Relaxed structures from a DFT study of N on C's site next to interstitial H in SiC (P63mc); 4H polytype

They can include metastable forms, forms that only their symmetry keeps from distorting, and reference structures, such as a clean host or a free molecule. Many lattices were held, and may come from another functional. Learned potentials proposed many of the starting structures, and made any amorphous part.

A supercell with the defect (47 C, 1 H, 1 N and 48 Si atoms), relaxed in r2SCAN:
97
Lattice="9.2337 5.3311 0 -9.2337 5.3311 0 0 5.3311 10.0772" pbc="T T T"
Si -0.003 0.011 0.014
Si -3.075 5.331 0.004
Si 3.068 5.329 0.014
Si 6.153 5.332 0
Si -1.538 8.001 0
Si 1.538 8 0.001
Si 4.615 7.994 0
N 1.631 2.613 1.809
C -1.584 2.653 1.851
C -6.159 5.334 1.885
C -3.075 5.328 1.892
C 3.029 5.287 1.902
C 6.141 5.326 1.89
C -0.013 5.373 1.852
C -4.622 7.997 1.885
C -1.542 8.018 1.891
C 1.536 8.01 1.891
C 4.597 7.987 1.891
C 0.012 10.724 1.902
Si -4.613 4.436 2.518
Si -1.51 4.424 2.517
Si 4.598 4.442 2.522
Si -6.124 7.089 2.503
Si -3.071 7.106 2.519
Si -0.003 7.125 2.511
Si 3.056 7.086 2.522
Si 6.14 7.101 2.51
Si -1.531 9.803 2.522
Si 1.529 9.789 2.522
Si -0.006 1.904 2.563
Si 1.426 4.383 2.561
H 0.118 3.485 3.067
C -1.541 4.444 4.416
C 1.565 4.443 4.442
C -6.165 7.113 4.391
C -3.077 7.108 4.414
C 0.001 7.108 4.41
C 3.079 7.105 4.417
C 6.157 7.107 4.409
C -4.612 9.772 4.415
C -1.537 9.773 4.417
C 1.542 9.768 4.417
C 4.617 9.773 4.412
C 0.012 12.415 4.444
Si -3.077 5.331 5.037
Si 0.003 5.33 5.039
Si 3.091 5.335 5.048
Si -4.616 8 5.032
Si -1.537 7.997 5.037
Si 1.54 7.993 5.036
Si 4.618 7.997 5.034
Si 7.697 7.996 5.04
Si -3.075 10.664 5.035
Si 3.076 10.66 5.031
Si -7.694 7.996 5.061
Si 0.003 10.648 5.051
C 0.002 5.332 6.928
C -4.62 7.994 6.921
C -1.537 7.996 6.929
C 1.541 7.995 6.928
C 4.618 7.997 6.925
C -6.15 10.664 6.936
C -3.078 10.663 6.922
C 0.002 10.654 6.941
C 3.078 10.665 6.921
C 6.154 10.663 6.926
C -1.537 13.328 6.928
C 1.543 13.326 6.939
Si 3.08 8.887 7.55
Si -1.54 6.218 7.555
Si 1.541 6.219 7.555
Si -6.153 8.887 7.561
Si -3.081 8.887 7.552
Si 0.003 8.88 7.566
Si 6.157 8.887 7.555
Si -4.613 11.553 7.559
Si -1.541 11.551 7.556
Si 1.541 11.55 7.561
Si 4.616 11.551 7.558
Si 0 14.219 7.562
C -1.542 6.217 9.446
C -3.083 8.888 9.444
C -1.543 11.555 9.446
C 1.542 11.555 9.45
C 1.542 6.219 9.456
C -6.155 8.887 9.454
C 0.01 8.878 9.478
C 3.081 8.886 9.453
C 6.156 8.888 9.45
C 4.61 11.548 9.456
C -4.614 11.553 9.454
C 0 14.225 9.459
Si 1.562 7.985 10.041
Si -1.554 7.988 10.067
Si -6.149 10.659 10.071
Si 0 10.678 10.066
Si -4.609 13.327 10.071

A supercell with the defect (47 C, 1 H, 1 N and 48 Si atoms), relaxed in HSE06:
97
Lattice="9.2337 5.3311 0 -9.2337 5.3311 0 0 5.3311 10.0772" pbc="T T T"
Si -0.003 0.011 0.013
Si -3.075 5.331 0.003
Si 3.068 5.33 0.014
Si 6.153 5.332 -0.001
Si -1.538 8.002 -0.001
Si 1.538 8 0.001
Si 4.615 7.994 0
N 1.627 2.615 1.812
C -1.583 2.653 1.852
C -6.16 5.334 1.885
C -3.075 5.328 1.892
C 3.028 5.286 1.903
C 6.142 5.326 1.89
C -0.013 5.371 1.852
C -4.623 7.997 1.885
C -1.542 8.018 1.891
C 1.535 8.01 1.891
C 4.597 7.987 1.891
C 0.013 10.726 1.903
Si -4.613 4.437 2.518
Si -1.51 4.424 2.517
Si 4.598 4.442 2.521
Si -6.126 7.09 2.504
Si -3.072 7.106 2.519
Si -0.003 7.124 2.511
Si 3.056 7.085 2.521
Si 6.14 7.101 2.51
Si -1.531 9.803 2.522
Si 1.529 9.789 2.522
Si -0.004 1.905 2.562
Si 1.426 4.381 2.561
H 0.113 3.487 3.085
C -1.541 4.444 4.415
C 1.566 4.443 4.441
C -6.165 7.113 4.391
C -3.077 7.108 4.414
C 0.001 7.107 4.41
C 3.08 7.105 4.417
C 6.157 7.107 4.409
C -4.611 9.772 4.415
C -1.536 9.773 4.417
C 1.542 9.768 4.417
C 4.617 9.773 4.412
C 0.013 12.414 4.443
Si -3.077 5.331 5.036
Si 0.004 5.329 5.037
Si 3.092 5.335 5.048
Si -4.616 8 5.031
Si -1.537 7.997 5.036
Si 1.541 7.993 5.036
Si 4.619 7.997 5.033
Si 7.698 7.996 5.038
Si -3.074 10.664 5.034
Si 3.077 10.66 5.031
Si -7.695 7.997 5.06
Si 0.003 10.647 5.051
C 0.003 5.331 6.927
C -4.62 7.994 6.921
C -1.537 7.996 6.93
C 1.541 7.995 6.928
C 4.618 7.997 6.925
C -6.149 10.664 6.936
C -3.078 10.663 6.922
C 0.002 10.654 6.942
C 3.078 10.664 6.921
C 6.154 10.662 6.926
C -1.537 13.328 6.927
C 1.543 13.326 6.939
Si 3.08 8.887 7.55
Si -1.54 6.218 7.555
Si 1.541 6.219 7.555
Si -6.153 8.887 7.561
Si -3.081 8.887 7.551
Si 0.003 8.88 7.566
Si 6.157 8.887 7.554
Si -4.613 11.553 7.559
Si -1.541 11.551 7.556
Si 1.541 11.55 7.561
Si 4.616 11.551 7.558
Si 0 14.219 7.561
C -1.542 6.217 9.446
C -3.084 8.889 9.444
C 6.156 8.888 9.45
C -1.543 11.556 9.446
C 1.542 11.555 9.45
C 1.542 6.22 9.457
C -6.155 8.887 9.454
C 0.01 8.878 9.478
C 3.081 8.886 9.453
C 4.609 11.549 9.456
C -4.614 11.553 9.454
C 0 14.226 9.458
Si 1.561 7.985 10.042
Si -1.554 7.989 10.066
Si -6.149 10.659 10.071
Si -0.001 10.678 10.065
Si -4.609 13.327 10.07

A supercell with the defect (47 C, 1 H, 1 N and 48 Si atoms), relaxed in PBEsol:
97
Lattice="9.2337 5.3311 0 -9.2337 5.3311 0 0 5.3311 10.0772" pbc="T T T"
Si -0.004 0.009 0.013
Si -3.075 5.33 0.004
Si 3.069 5.33 0.013
Si 6.153 5.332 -0.001
Si -1.538 8.001 -0.001
Si 1.539 8 0.001
Si 4.615 7.994 0
N 1.623 2.617 1.815
C -1.583 2.651 1.851
C -6.16 5.333 1.886
C -3.072 5.327 1.892
C 3.029 5.287 1.903
C 6.142 5.325 1.89
C -0.011 5.373 1.851
C -4.622 7.998 1.885
C -1.542 8.019 1.891
C 1.536 8.01 1.891
C 4.596 7.987 1.891
C 0.013 10.725 1.903
Si -4.612 4.437 2.518
Si -1.506 4.422 2.518
Si 4.599 4.441 2.522
Si -6.125 7.09 2.505
Si -3.071 7.105 2.519
Si -0.002 7.125 2.511
Si 3.056 7.085 2.522
Si 6.139 7.1 2.51
Si -1.531 9.803 2.522
Si 1.529 9.788 2.522
Si -0.006 1.896 2.56
Si 1.432 4.387 2.559
H 0.098 3.496 3.099
C -1.541 4.444 4.416
C 1.566 4.444 4.44
C -6.165 7.113 4.391
C -3.077 7.108 4.413
C 0.002 7.108 4.409
C 3.08 7.105 4.417
C 6.157 7.107 4.408
C -4.611 9.772 4.415
C -1.536 9.773 4.417
C 1.542 9.768 4.416
C 4.618 9.773 4.412
C 0.012 12.414 4.441
Si -3.077 5.331 5.036
Si 0.004 5.33 5.037
Si 3.093 5.335 5.049
Si -4.616 7.999 5.031
Si -1.537 7.997 5.036
Si 1.541 7.993 5.036
Si 4.619 7.997 5.034
Si 7.698 7.996 5.038
Si -3.075 10.664 5.034
Si 3.077 10.66 5.031
Si -7.695 7.997 5.059
Si 0.003 10.646 5.052
C 0.003 5.331 6.926
C -4.62 7.994 6.921
C -1.538 7.996 6.929
C 1.54 7.995 6.928
C 4.618 7.998 6.925
C -6.149 10.664 6.937
C -3.078 10.663 6.922
C 0.002 10.654 6.942
C 3.079 10.665 6.921
C 6.154 10.662 6.926
C -1.537 13.327 6.926
C 1.543 13.326 6.938
Si 3.08 8.888 7.55
Si -1.54 6.217 7.554
Si 1.541 6.219 7.555
Si -6.153 8.887 7.561
Si -3.081 8.888 7.551
Si 0.002 8.88 7.566
Si 6.157 8.887 7.554
Si -4.613 11.554 7.559
Si -1.542 11.551 7.555
Si 1.541 11.55 7.561
Si 4.616 11.551 7.558
Si -0.001 14.219 7.561
C -1.541 6.216 9.445
C -3.084 8.889 9.443
C 6.156 8.888 9.45
C -1.544 11.555 9.446
C 1.543 11.556 9.449
C 1.541 6.219 9.457
C -6.155 8.887 9.454
C 0.009 8.879 9.477
C 3.081 8.887 9.453
C 4.61 11.549 9.456
C -4.613 11.553 9.454
C 0 14.225 9.458
Si 1.56 7.986 10.04
Si -1.554 7.988 10.065
Si -6.149 10.659 10.071
Si 0 10.678 10.064
Si -4.608 13.327 10.071

A supercell with the defect (47 C, 1 H, 1 N and 48 Si atoms), relaxed in RPBE:
97
Lattice="9.2337 5.3311 0 -9.2337 5.3311 0 0 5.3311 10.0772" pbc="T T T"
Si -0.004 0.01 0.014
Si -3.075 5.33 0.004
Si 3.069 5.33 0.014
Si 6.153 5.332 -0.001
Si -1.538 8.001 0
Si 1.539 8 0.001
Si 4.615 7.994 0
N 1.626 2.615 1.812
C -1.585 2.651 1.851
C -6.16 5.332 1.886
C -3.073 5.327 1.893
C 3.028 5.286 1.904
C 6.141 5.325 1.89
C -0.012 5.374 1.851
C -4.621 7.998 1.885
C -1.542 8.019 1.891
C 1.536 8.011 1.892
C 4.596 7.986 1.891
C 0.012 10.726 1.904
Si -4.612 4.436 2.518
Si -1.506 4.422 2.518
Si 4.598 4.442 2.522
Si -6.123 7.088 2.505
Si -3.071 7.106 2.519
Si -0.003 7.126 2.511
Si 3.056 7.085 2.522
Si 6.139 7.1 2.511
Si -1.531 9.803 2.522
Si 1.529 9.788 2.523
Si -0.007 1.899 2.562
Si 1.429 4.386 2.56
H 0.104 3.492 3.086
C -1.542 4.444 4.416
C 1.567 4.444 4.442
C -6.165 7.113 4.391
C -3.077 7.108 4.413
C 0.001 7.108 4.409
C 3.08 7.106 4.417
C 6.157 7.107 4.408
C -4.611 9.772 4.415
C -1.537 9.773 4.417
C 1.542 9.768 4.416
C 4.618 9.773 4.412
C 0.012 12.413 4.443
Si -3.078 5.331 5.036
Si 0.003 5.33 5.038
Si 3.093 5.335 5.049
Si -4.616 7.999 5.031
Si -1.537 7.997 5.036
Si 1.541 7.993 5.036
Si 4.619 7.997 5.034
Si 7.698 7.996 5.038
Si -3.074 10.664 5.034
Si 3.077 10.66 5.031
Si -7.695 7.997 5.06
Si 0.003 10.645 5.052
C 0.003 5.331 6.927
C -4.62 7.994 6.921
C -1.538 7.996 6.929
C 1.54 7.995 6.929
C 4.618 7.998 6.925
C -6.149 10.664 6.937
C -3.078 10.663 6.922
C 0.002 10.654 6.942
C 3.079 10.665 6.921
C 6.154 10.663 6.926
C -1.537 13.327 6.927
C 1.543 13.326 6.939
Si 3.08 8.888 7.55
Si -1.54 6.217 7.554
Si 1.541 6.218 7.555
Si -6.153 8.887 7.561
Si -3.081 8.887 7.551
Si 0.002 8.88 7.566
Si 6.157 8.887 7.555
Si -4.613 11.554 7.559
Si -1.541 11.551 7.556
Si 1.541 11.55 7.561
Si 4.616 11.551 7.559
Si 0 14.219 7.561
C -1.541 6.216 9.445
C -3.084 8.889 9.443
C 6.156 8.888 9.45
C -1.544 11.555 9.446
C 1.542 11.556 9.449
C 1.541 6.218 9.456
C -6.155 8.886 9.454
C 0.009 8.879 9.477
C 3.082 8.887 9.452
C 4.61 11.549 9.456
C -4.613 11.553 9.454
C 0 14.225 9.458
Si 1.56 7.985 10.037
Si -1.554 7.988 10.065
Si -6.149 10.659 10.071
Si 0 10.678 10.064
Si -4.608 13.327 10.07
